Relaxed point defects in CaSnSe2 (I41/amd)

Each is one defect in a periodic cell, named by the atoms that it adds and removes. Nearby atoms may have rearranged, and its site needn't be the most stable one. Unless it was free, the lattice is the bulk crystal's, which may come from another functional.

One Se vacancy (Ca16Se31Sn16), relaxed in r2SCAN+rVV10:
63
Lattice="-11.9156 0 0 0 -11.9156 0 17.8734 17.8734 11.9661" pbc="T T T"
Sn -8.93 -8.95 0.008
Se -5.958 -8.943 0.045
Sn -2.985 -8.95 0.008
Ca -5.958 -5.958 0.002
Ca 0 -5.958 0
Sn -8.93 -2.966 0.008
Se -5.958 -2.973 0.045
Sn -2.985 -2.966 0.008
Ca -5.958 0 0.008
Se 0 -8.978 0.097
Se 0 -2.938 0.097
Se -5.958 -5.958 2.971
Sn -2.99 -5.958 2.988
Se 0 -5.958 2.96
Sn 2.99 -5.958 2.988
Ca 0 -3.052 3.017
Ca -5.958 -2.966 2.996
Se -2.969 -2.984 3.038
Se 2.969 -2.984 3.038
Se -5.958 0 2.975
Ca -5.958 2.966 2.996
Se -2.969 2.984 3.038
Se 2.969 2.984 3.038
Ca 0 3.052 3.017
Sn -2.867 0 3.067
Sn 2.867 0 3.067
Sn 0 0 5.467
Se 0 -2.955 5.934
Se 0 2.955 5.934
Se 5.958 -2.977 5.966
Se -2.961 0 5.987
Se 2.961 0 5.987
Sn 5.958 0 5.953
Ca 2.971 2.981 5.99
Se 5.958 2.977 5.966
Ca 8.945 2.981 5.99
Sn 0 5.958 6.026
Se 2.979 5.958 6.022
Sn 5.958 5.958 5.978
Se 8.937 5.958 6.022
Ca 2.971 8.934 5.99
Ca 8.945 8.934 5.99
Se 2.982 2.973 8.943
Se 8.933 2.973 8.943
Se 2.982 8.943 8.943
Se 8.933 8.943 8.943
Sn 11.916 2.915 8.97
Sn 5.958 2.967 8.958
Ca 2.965 5.958 8.978
Se 5.958 5.958 9
Ca 8.95 5.958 8.978
Se 11.916 5.958 9.013
Sn 5.958 8.949 8.958
Sn 11.916 9.001 8.97
Ca 2.947 11.916 8.973
Se 5.958 11.916 9.019
Ca 8.968 11.916 8.973
Se 11.916 11.916 9.059
Ca 5.958 5.958 11.896
Se 8.923 5.958 11.921
Se 14.908 5.958 11.921
Se 8.926 11.916 11.943
Se 14.905 11.916 11.943
